Relaxed structures: P63/mmc C(0001) on R-3m PtCoO2(0001)

9 cells of C(0001) on 7 of PtCoO2(0001), with [2-1-10] along [41-50]; the film is strained by +1.1% and +1.1% in the plane and +0.3% along its normal. The learned potential PET-MAD placed the film on the substrate, for up to three pairs of terminations. DFT then relaxed up to 6 Å on each side of the interface, with the rest of the substrate held and the rest of the film rigid, and the same atoms of each slab alone.

The interface (C72Co14O28Pt14), relaxed in r2SCAN+rVV10:
128
Lattice="-1.4077 7.3145 0 -5.6307 -4.8763 0 0 0 35.84" pbc="T T F"
O -5.628 -1.626 6.595
O -2.813 -1.626 6.595
O -4.221 0.813 6.595
O -1.405 0.813 6.595
O -5.628 3.251 6.595
O -2.813 3.251 6.595
O -1.405 5.689 6.595
Co -5.629 -3.252 7.464
Co -4.221 -0.813 7.464
Co -1.406 -0.813 7.464
Co -5.629 1.625 7.464
Co -2.814 1.625 7.464
Co -4.221 4.063 7.464
Co -1.406 4.063 7.464
O -4.221 -2.44 8.461
O -5.629 -0.002 8.461
O -2.814 -0.002 8.461
O -7.037 2.436 8.461
O -4.221 2.436 8.461
O -1.406 2.436 8.461
O -2.814 4.874 8.461
Pt -4.223 -2.439 10.431
Pt -5.631 -0.001 10.431
Pt -2.816 -0.001 10.431
Pt -4.223 2.437 10.431
Pt -1.408 2.437 10.431
Pt -2.816 4.875 10.431
Pt -1.408 7.313 10.431
O -4.21 -2.433 12.442
O -5.616 0 12.438
O -2.799 0 12.438
O -7.021 2.445 12.437
O -4.213 2.441 12.438
O -1.393 2.447 12.437
O -2.808 4.882 12.437
Co -5.614 -1.621 13.408
Co -2.8 -1.62 13.408
Co -4.206 0.815 13.402
Co -1.389 0.821 13.4
Co -5.616 3.256 13.407
Co -2.801 3.256 13.401
Co -1.392 5.694 13.396
O -5.607 -3.24 14.381
O -4.202 -0.814 14.387
O -1.395 -0.805 14.354
O -5.607 1.634 14.352
O -2.796 1.631 14.353
O -4.211 4.071 14.384
O -1.39 4.065 14.354
Pt -5.595 -3.335 16.423
Pt -4.26 -0.763 16.423
Pt -1.308 -0.76 16.396
Pt -5.563 1.573 16.397
Pt -2.755 1.644 16.396
Pt -4.111 4.115 16.402
Pt -1.426 4.119 16.396
C -0.841 -0.502 18.52
C -5.5 1.148 18.519
C -2.694 1.668 18.541
C -1.744 4.358 18.533
C -4.553 -0.009 18.65
C -0.307 0.896 18.624
C -1.286 5.732 18.577
C -3.205 4.115 18.708
C -3.154 0.288 18.808
C -1.264 1.96 18.782
C -3.655 2.761 18.809
C -5.039 -1.334 18.949
C -2.239 -0.767 18.902
C -5.032 2.493 18.916
C -0.808 3.278 18.902
C -4.549 -3.748 18.983
C -2.703 -2.118 18.976
C -4.098 -2.402 19.102
C -5.74 -4.075 22.148
C -1.985 -0.824 22.148
C -5.739 -0.284 22.144
C -4.332 -0.014 22.147
C -1.516 0.53 22.143
C -6.678 0.8 22.136
C -3.863 1.341 22.143
C -2.456 1.614 22.142
C -6.21 2.155 22.143
C -4.802 2.425 22.148
C -1.986 2.968 22.146
C -2.925 4.051 22.145
C -2.456 5.406 22.14
C -5.271 -2.721 22.162
C -3.862 -2.451 22.166
C -6.209 -1.638 22.153
C -3.393 -1.097 22.159
C -4.332 3.779 22.156
C -5.749 -4.114 25.503
C -3.872 -2.488 25.503
C -6.218 -1.676 25.503
C -4.81 -1.405 25.503
C -1.995 -0.863 25.503
C -4.341 -0.05 25.503
C -2.934 0.221 25.503
C -6.687 0.763 25.503
C -5.28 1.034 25.503
C -2.464 1.575 25.503
C -1.057 1.846 25.503
C -4.811 2.388 25.503
C -3.403 2.659 25.503
C -5.749 3.472 25.503
C -2.934 4.014 25.503
C -1.526 4.284 25.503
C -3.872 5.097 25.503
C -1.995 6.723 25.503
C -5.755 -4.125 29.013
C -5.286 -2.771 29.013
C -3.878 -2.5 29.013
C -6.224 -1.687 29.013
C -3.409 -1.145 29.013
C -2.001 -0.874 29.013
C -5.755 -0.333 29.013
C -4.347 -0.062 29.013
C -1.532 0.48 29.013
C -6.694 0.751 29.013
C -3.878 1.293 29.013
C -2.471 1.564 29.013
C -6.224 2.106 29.013
C -4.817 2.377 29.013
C -2.002 2.918 29.013
C -4.348 3.731 29.013
C -2.94 4.002 29.013
C -2.471 5.356 29.013

The strained slab of P63/mmc C(0001) alone (C72), relaxed in r2SCAN+rVV10:
72
Lattice="-1.4077 7.3145 0 -5.6307 -4.8763 0 0 0 24" pbc="T T F"
C -3.902 -2.503 6.746
C -4.84 -1.419 6.746
C -2.025 -0.878 6.746
C -4.371 -0.065 6.746
C -2.963 0.206 6.746
C -0.148 0.748 6.746
C -5.309 1.019 6.746
C -2.494 1.561 6.746
C -1.086 1.832 6.746
C -4.84 2.373 6.746
C -3.433 2.644 6.747
C -0.617 3.186 6.746
C -5.779 3.457 6.746
C -2.963 3.999 6.746
C -1.555 4.27 6.746
C -3.902 5.083 6.746
C -1.086 5.624 6.747
C -2.024 6.708 6.746
C -5.735 -4.109 10.256
C -5.265 -2.754 10.256
C -3.858 -2.483 10.256
C -6.204 -1.67 10.256
C -3.389 -1.129 10.256
C -1.981 -0.858 10.256
C -5.735 -0.316 10.256
C -4.327 -0.045 10.256
C -1.511 0.497 10.256
C -6.673 0.768 10.256
C -3.858 1.31 10.256
C -2.45 1.58 10.256
C -6.204 2.123 10.256
C -4.796 2.393 10.256
C -1.981 2.935 10.256
C -4.327 3.748 10.256
C -2.919 4.019 10.256
C -2.45 5.373 10.256
C -5.718 -4.109 13.744
C -3.841 -2.483 13.744
C -6.187 -1.671 13.744
C -4.779 -1.4 13.745
C -1.964 -0.858 13.744
C -4.31 -0.045 13.744
C -2.903 0.226 13.745
C -6.656 0.768 13.744
C -5.249 1.038 13.745
C -2.433 1.58 13.744
C -1.026 1.851 13.745
C -4.779 2.393 13.744
C -3.372 2.664 13.745
C -5.718 3.477 13.745
C -2.903 4.018 13.744
C -1.495 4.289 13.745
C -3.841 5.102 13.745
C -1.964 6.727 13.745
C -5.724 -4.12 17.254
C -5.255 -2.766 17.254
C -3.847 -2.495 17.254
C -6.193 -1.682 17.254
C -3.378 -1.141 17.254
C -1.97 -0.869 17.254
C -5.724 -0.328 17.254
C -4.316 -0.057 17.254
C -1.501 0.485 17.254
C -6.663 0.756 17.254
C -3.847 1.298 17.254
C -2.44 1.569 17.254
C -6.193 2.11 17.254
C -4.786 2.381 17.254
C -1.97 2.923 17.254
C -4.317 3.736 17.254
C -2.909 4.007 17.254
C -2.44 5.361 17.254

The interface (C72Co14O28Pt14), relaxed in r2SCAN+rVV10:
128
Lattice="-1.4077 7.3145 0 -5.6307 -4.8763 0 0 0 38.4" pbc="T T F"
Pt -5.627 -4.852 7.565
Pt -4.219 -2.414 7.565
Pt -5.627 0.025 7.565
Pt -2.811 0.025 7.565
Pt -4.219 2.463 7.565
Pt -1.404 2.463 7.565
Pt -2.811 4.901 7.565
O -5.629 -4.873 9.671
O -4.221 -2.435 9.671
O -5.629 0.003 9.671
O -2.813 0.003 9.671
O -4.221 2.441 9.671
O -1.406 2.441 9.671
O -2.813 4.879 9.671
Co -5.629 -1.623 10.607
Co -2.814 -1.623 10.607
Co -4.222 0.815 10.607
Co -1.406 0.815 10.607
Co -5.629 3.253 10.607
Co -2.814 3.253 10.607
Co -1.406 5.691 10.607
O -5.629 -3.249 11.569
O -4.221 -0.811 11.569
O -1.406 -0.811 11.569
O -5.629 1.628 11.569
O -2.814 1.628 11.569
O -4.221 4.066 11.569
O -1.406 4.066 11.569
Pt -5.63 -3.248 13.577
Pt -4.222 -0.81 13.577
Pt -1.407 -0.811 13.577
Pt -5.629 1.628 13.577
Pt -2.814 1.628 13.576
Pt -4.222 4.066 13.577
Pt -1.407 4.066 13.577
O -5.632 -3.249 15.559
O -4.224 -0.809 15.559
O -1.407 -0.811 15.559
O -5.63 1.629 15.559
O -2.815 1.628 15.557
O -4.222 4.067 15.559
O -1.407 4.066 15.559
Co -5.63 -4.874 16.556
Co -4.224 -2.435 16.555
Co -5.631 0.004 16.557
Co -2.815 0.003 16.555
Co -4.222 2.44 16.556
Co -1.408 2.441 16.555
Co -2.815 4.879 16.557
O -5.632 -1.621 17.456
O -2.818 -1.623 17.455
O -4.221 0.815 17.458
O -1.408 0.813 17.456
O -5.63 3.254 17.455
O -2.814 3.253 17.458
O -1.407 5.693 17.458
C -3.959 -3.101 20.363
C -4.897 -2.019 20.359
C -2.082 -1.476 20.357
C -4.429 -0.665 20.356
C -3.021 -0.392 20.356
C -0.206 0.149 20.365
C -5.368 0.42 20.359
C -2.554 0.963 20.359
C -1.145 1.234 20.361
C -4.899 1.775 20.36
C -3.491 2.046 20.36
C -0.675 2.587 20.36
C -5.838 2.858 20.365
C -3.021 3.401 20.363
C -1.613 3.672 20.362
C -3.959 4.484 20.36
C -1.144 5.026 20.363
C -2.083 6.11 20.362
C -5.315 -3.383 23.766
C -3.907 -3.113 23.766
C -3.438 -1.758 23.766
C -2.03 -1.489 23.766
C -5.783 -0.946 23.767
C -4.376 -0.675 23.766
C -1.562 -0.133 23.767
C -0.153 0.138 23.767
C -3.907 0.679 23.764
C -2.5 0.951 23.766
C -6.254 1.492 23.765
C -4.846 1.762 23.765
C -2.03 2.304 23.767
C -0.623 2.576 23.768
C -4.376 3.117 23.766
C -2.968 3.389 23.767
C -2.498 4.744 23.765
C -1.091 5.013 23.765
C -3.913 -3.125 27.13
C -4.851 -2.042 27.13
C -2.036 -1.5 27.13
C -4.382 -0.687 27.13
C -2.975 -0.416 27.13
C -0.159 0.126 27.13
C -5.321 0.396 27.13
C -2.505 0.938 27.13
C -1.098 1.209 27.13
C -4.852 1.751 27.13
C -3.444 2.022 27.13
C -0.628 2.564 27.13
C -5.79 2.835 27.13
C -2.975 3.376 27.13
C -1.567 3.647 27.13
C -3.913 4.46 27.13
C -1.098 5.002 27.13
C -2.036 6.085 27.13
C -5.327 -3.408 30.64
C -3.919 -3.137 30.64
C -3.45 -1.782 30.64
C -2.042 -1.511 30.64
C -5.796 -0.97 30.64
C -4.389 -0.699 30.64
C -1.573 -0.157 30.64
C -0.165 0.114 30.64
C -3.919 0.656 30.64
C -2.512 0.927 30.64
C -6.266 1.469 30.64
C -4.858 1.739 30.64
C -2.042 2.281 30.64
C -0.635 2.552 30.64
C -4.389 3.094 30.64
C -2.981 3.365 30.64
C -2.512 4.719 30.64
C -1.104 4.99 30.64
